Relaxed structures: C2/m ZnV2O6(201) on P21/m V2O5(001)

2 cells of ZnV2O6(201) on 3 of V2O5(001), with [010] along [1-10]; the film is strained by +2.9% and −0.8% in the plane and −0.4% along its normal. The learned potential PET-MAD placed the film on the substrate, for up to three pairs of terminations. DFT then relaxed up to 6 Å on each side of the interface, with the rest of the substrate held and the rest of the film rigid, and the same atoms of each slab alone.

The interface (174 O, 64 V and 14 Zn atoms), relaxed in r2SCAN+rVV10:
252
Lattice="3.549 6.2482 0 -7.0981 6.2482 0 0 0 57.6" pbc="T T F"
O -0.884 1.88 7.151
O -4.433 8.128 7.151
O -0.884 8.128 7.151
O -4.438 5.883 8.533
O -0.889 5.883 8.533
O 2.66 5.883 8.533
V -0.886 1.484 8.655
V -4.435 7.732 8.655
V -0.886 7.732 8.655
O -6.213 7.757 9.268
O -2.664 7.757 9.268
O 0.885 7.757 9.268
O -0.89 3.382 9.397
O -4.439 9.631 9.397
O -0.889 9.631 9.397
V -4.439 4.907 9.953
V -0.89 4.907 9.953
V 2.659 4.907 9.953
O -2.664 5.21 10.414
O 0.885 5.21 10.414
O -2.664 11.458 10.414
O -0.89 0.82 10.896
O -4.44 7.068 10.896
O -0.89 7.068 10.896
V -6.214 7.382 11.341
V -2.665 7.382 11.341
V 0.884 7.382 11.341
O -2.664 2.663 11.87
O 0.885 2.663 11.87
O -2.664 8.911 11.87
O -4.439 4.529 12.042
O -0.89 4.529 12.042
O -4.439 10.777 12.042
V -2.665 4.567 12.646
V 0.884 4.567 12.646
V -2.665 10.815 12.646
O -6.211 6.4 12.773
O -2.662 6.4 12.773
O 0.887 6.4 12.773
O -0.887 1.953 14.143
O -4.436 8.201 14.143
O -0.887 8.201 14.143
O -2.662 4.147 14.153
O 0.887 4.147 14.153
O -2.662 10.395 14.153
O -4.436 5.948 15.524
O -0.887 5.948 15.524
O 2.662 5.948 15.524
V -0.887 1.554 15.668
V -4.436 7.802 15.668
V -0.887 7.802 15.668
O -6.211 7.808 16.268
O -2.662 7.808 16.268
O 0.887 7.808 16.268
O -0.887 3.425 16.423
O -4.436 9.673 16.423
O -0.887 9.673 16.423
V -4.436 4.974 16.954
V -0.887 4.974 16.954
V 2.662 4.974 16.954
O -2.662 5.287 17.425
O 0.887 5.287 17.425
O -2.662 11.535 17.425
O -0.887 0.85 17.868
O -4.436 7.098 17.868
O -0.887 7.098 17.868
V -6.211 7.411 18.339
V -2.662 7.411 18.339
V 0.887 7.411 18.339
O -2.662 2.712 18.87
O 0.887 2.712 18.87
O -2.662 8.96 18.87
O -4.436 4.577 19.025
O -0.887 4.577 19.025
O -4.436 10.826 19.025
V -2.662 4.583 19.625
V 0.887 4.583 19.625
V -2.662 10.831 19.625
O -6.211 6.437 19.769
O -2.662 6.437 19.769
O 0.887 6.437 19.769
O -0.887 1.99 21.14
O -2.662 4.184 21.15
O 0.887 4.184 21.15
O -4.436 8.238 21.14
O -0.887 8.238 21.14
O -2.662 10.432 21.15
O -4.462 6.012 22.52
O -0.863 6.01 22.511
O 2.675 5.998 22.538
V -0.879 1.604 22.653
V -4.443 7.859 22.655
V -0.882 7.852 22.652
O -2.662 7.866 23.244
O 0.886 1.635 23.267
O 0.9 7.874 23.253
O -0.88 3.496 23.4
O -4.429 9.745 23.432
O -0.889 9.744 23.403
V -4.438 5.03 23.939
V -0.882 5.029 23.934
V 2.67 5.034 23.966
O 0.9 5.342 24.431
O -2.661 5.355 24.381
O -2.662 11.586 24.444
O -0.876 0.918 24.89
O -4.436 7.183 24.869
O -0.884 7.185 24.851
V -2.658 7.489 25.317
V 0.892 7.492 25.33
V -6.205 7.473 25.372
O -2.651 2.781 25.862
O 0.881 2.754 25.931
O -2.654 9.023 25.857
O -4.421 4.646 25.991
O -0.895 4.658 25.966
O -4.431 10.876 26.118
V -2.657 4.674 26.601
V 0.857 4.682 26.627
V -2.631 10.887 26.654
O -6.17 6.488 26.789
O -2.655 6.524 26.75
O 0.865 6.541 26.759
O -2.639 4.256 28.103
O 0.606 4.349 28.126
O -2.418 10.395 28.127
O 2.773 5.52 29.139
O 1.112 2.058 29.219
O -1.945 6.032 30.378
O -0.183 9.119 30.378
V 0.752 2.372 30.715
O -1.101 3.443 30.732
V 2.496 5.555 30.684
O 0.673 6.58 30.771
O 1.143 4.23 30.908
O -0.639 1.126 31.029
V -2.399 2.13 31.089
V -0.621 5.235 31.057
Zn -1.653 10.036 31.154
Zn -3.409 6.903 31.26
O -3.252 10.985 31.448
O -5.019 7.867 31.595
O -3.975 5.144 32.206
O -2.192 8.29 32.209
O -0.856 5.365 32.699
O 0.909 8.535 32.726
O 0.235 2.679 33.245
O 2.007 5.779 33.232
O -6.008 6.334 33.761
O -4.225 9.462 33.769
Zn -1.343 3.596 33.893
V -4.224 5.305 33.866
Zn 0.437 6.708 33.892
V -5.56 8.155 33.94
V -2.444 8.434 33.868
V -3.785 11.275 33.95
O -3.729 7.092 34.014
O -1.963 10.223 34.018
O -2.908 4.537 34.595
O -1.126 7.658 34.589
O -1.79 1.779 35.141
O -0.017 4.912 35.139
O -5.793 8.302 35.588
O -4.018 11.426 35.588
O -4.709 5.549 36.136
O -2.935 8.674 36.136
O -2.08 6.131 36.706
O -0.306 9.255 36.706
V -2.075 1.925 36.76
V -0.301 5.049 36.76
Zn -6.278 6.502 36.834
Zn -4.503 9.627 36.834
V -3.377 4.836 36.901
V -1.602 7.96 36.901
O -1.598 3.753 36.955
O 0.177 6.878 36.955
O -0.745 1.21 37.527
O 1.03 4.334 37.527
O -4.981 7.827 38.073
O -3.207 10.952 38.073
O -3.659 4.967 38.539
O -1.884 8.091 38.539
O -0.801 5.338 39.087
O 0.974 8.463 39.087
O 0.054 2.796 39.657
O 1.828 5.92 39.657
V -5.265 7.962 39.711
V -3.49 11.086 39.711
Zn -2.369 6.291 39.785
Zn -0.594 9.415 39.785
V -1.242 1.501 39.852
V 0.532 4.625 39.852
O -6.562 6.666 39.907
O -4.787 9.791 39.907
O -3.934 7.247 40.478
O -2.159 10.371 40.478
O -2.847 4.492 41.024
O -1.073 7.616 41.024
O -1.525 1.632 41.49
O 0.25 4.756 41.49
O -5.764 8.251 42.038
O -3.99 11.376 42.038
O -4.91 5.709 42.609
O -3.136 8.833 42.609
Zn -0.235 2.956 42.736
V -3.131 4.627 42.662
Zn 1.54 6.08 42.736
V -1.356 7.751 42.662
V -4.432 7.538 42.804
V -2.657 10.662 42.804
O -2.653 6.455 42.858
O -0.878 9.579 42.858
O -1.8 3.912 43.429
O -0.025 7.036 43.429
O -0.713 1.157 43.975
O 1.062 4.281 43.975
O -4.714 7.669 44.442
O -2.939 10.793 44.442
O -3.605 4.928 44.977
O -1.831 8.052 44.977
V -0.953 1.307 45.618
V 0.822 4.431 45.618
O -1.012 5.498 45.553
O 0.762 8.622 45.553
V -2.28 4.166 45.697
Zn -5.18 5.868 45.665
V -0.505 7.29 45.697
Zn -3.405 8.992 45.665
O -0.51 3.128 45.806
O 1.265 6.252 45.806
O -6.747 6.797 46.319
O -4.972 9.921 46.319
O -3.883 7.202 46.873
O -2.108 10.326 46.873
O -2.545 4.313 47.357
O -0.77 7.437 47.357
O -1.487 1.6 48.066
O 0.287 4.724 48.066
Zn -1.326 5.688 48.322
Zn 0.449 8.812 48.322
V -4.119 7.338 48.509
V -2.345 10.462 48.509
O -5.871 8.345 48.686
O -4.097 11.469 48.686
O -5.406 6.008 48.848
O -3.632 9.133 48.848
V -0.164 0.823 48.927
V 1.611 3.947 48.927
O -2.784 6.567 49.198
O -1.009 9.691 49.198
O -0.51 1.016 50.44
O 1.265 4.14 50.44

The strained slab of C2/m ZnV2O6(201) alone (84 O, 28 V and 14 Zn atoms), relaxed in r2SCAN+rVV10:
126
Lattice="3.549 6.2482 0 -7.0981 6.2482 0 0 0 34.56" pbc="T T F"
O 1.098 2.2 6.626
O 2.872 5.325 6.625
O -1.94 6.017 7.876
O -0.165 9.141 7.876
V 0.755 2.393 8.142
V 2.53 5.518 8.141
O -1.088 3.448 8.233
O 0.686 6.572 8.233
O -0.631 1.116 8.401
O 1.143 4.24 8.4
V -2.383 2.119 8.565
V -0.608 5.243 8.565
Zn -3.404 6.902 8.737
Zn -1.63 10.026 8.737
O -5.017 7.862 9.001
O -3.243 10.986 9
O -3.958 5.151 9.716
O -2.184 8.275 9.716
O -0.839 5.38 10.207
O 0.935 8.504 10.207
O 0.239 2.665 10.737
O 2.013 5.789 10.737
O -5.998 6.333 11.261
O -4.223 9.457 11.261
Zn -1.332 3.59 11.391
V -4.216 5.303 11.375
Zn 0.443 6.714 11.391
V -5.557 8.152 11.442
V -2.442 8.427 11.375
V -3.783 11.277 11.442
O -3.727 7.093 11.514
O -1.952 10.217 11.514
O -2.897 4.532 12.096
O -1.122 7.656 12.096
O -1.786 1.782 12.639
O -0.011 4.906 12.639
O -5.788 8.3 13.087
O -4.013 11.424 13.087
O -4.704 5.547 13.634
O -2.929 8.671 13.634
O -2.075 6.129 14.205
O -0.301 9.253 14.205
V -2.07 1.923 14.259
V -0.296 5.047 14.259
Zn -6.272 6.5 14.332
Zn -4.498 9.624 14.332
V -3.372 4.834 14.4
V -1.597 7.958 14.4
O -1.593 3.751 14.454
O 0.182 6.876 14.454
O -0.739 1.208 15.026
O 1.035 4.332 15.026
O -4.976 7.825 15.572
O -3.202 10.95 15.572
O -3.653 4.965 16.038
O -1.879 8.089 16.038
O -0.795 5.336 16.585
O 0.979 8.46 16.585
O 0.059 2.794 17.156
O 1.833 5.918 17.156
V -5.26 7.96 17.21
V -3.485 11.084 17.21
Zn -2.364 6.289 17.284
Zn -0.589 9.413 17.284
V -1.237 1.499 17.351
V 0.537 4.623 17.351
O -6.556 6.664 17.405
O -4.782 9.789 17.405
O -3.929 7.245 17.977
O -2.154 10.37 17.977
O -2.842 4.49 18.523
O -1.067 7.614 18.523
O -1.519 1.63 18.989
O 0.255 4.754 18.989
O -5.759 8.249 19.537
O -3.985 11.373 19.537
O -4.905 5.707 20.107
O -3.13 8.831 20.107
Zn -0.23 2.954 20.235
V -3.125 4.625 20.161
Zn 1.545 6.078 20.235
V -1.351 7.749 20.161
V -4.427 7.536 20.302
V -2.652 10.66 20.302
O -2.648 6.453 20.356
O -0.873 9.578 20.356
O -1.795 3.91 20.928
O -0.02 7.034 20.928
O -0.708 1.155 21.474
O 1.067 4.279 21.474
O -4.709 7.667 21.94
O -2.934 10.791 21.94
O -3.6 4.926 22.475
O -1.826 8.05 22.475
V -0.947 1.305 23.117
V 0.827 4.429 23.117
O -1.007 5.496 23.052
O 0.768 8.62 23.052
V -2.274 4.164 23.195
Zn -5.174 5.866 23.164
V -0.5 7.288 23.195
Zn -3.4 8.99 23.164
O -0.505 3.126 23.305
O 1.27 6.25 23.305
O -6.742 6.795 23.817
O -4.967 9.919 23.817
O -3.878 7.2 24.372
O -2.103 10.324 24.372
O -2.539 4.311 24.856
O -0.765 7.435 24.856
O -1.482 1.598 25.565
O 0.293 4.722 25.565
Zn -1.321 5.686 25.821
Zn 0.454 8.81 25.821
V -4.114 7.336 26.008
V -2.34 10.46 26.008
O -5.866 8.342 26.185
O -4.092 11.467 26.185
O -5.401 6.006 26.347
O -3.627 9.131 26.347
V -0.159 0.821 26.426
V 1.616 3.945 26.426
O -2.778 6.565 26.697
O -1.004 9.689 26.697
O -0.504 1.014 27.939
O 1.27 4.138 27.939
